Relaxed crystal structures

Na3BiZn2O6 (C2/m), relaxed in r2SCAN:
{"group": "C2/m", "cell": {"a": 5.453, "b": 9.446, "c": 5.684, "beta": 108.51}, "sites": [["Na", "2a", 0, 0, 0], ["Na", "4g", 0, 0.3258, 0], ["Bi", "2d", 0, 0.5, 0.5], ["Zn", "4h", 0, 0.1662, 0.5], ["O", "4i", 0.2434, 0, 0.7122], ["O", "8j", 0.2342, 0.3362, 0.7115]]}

Na3BiMg2O6 (C2/m), relaxed in r2SCAN:
{"group": "C2/m", "cell": {"a": 5.426, "b": 9.402, "c": 5.701, "beta": 108.42}, "sites": [["Na", "2a", 0, 0, 0], ["Na", "4g", 0, 0.3278, 0], ["Bi", "2d", 0, 0.5, 0.5], ["Mg", "4h", 0, 0.1664, 0.5], ["O", "4i", 0.2395, 0, 0.7088], ["O", "8j", 0.2346, 0.3348, 0.7084]]}
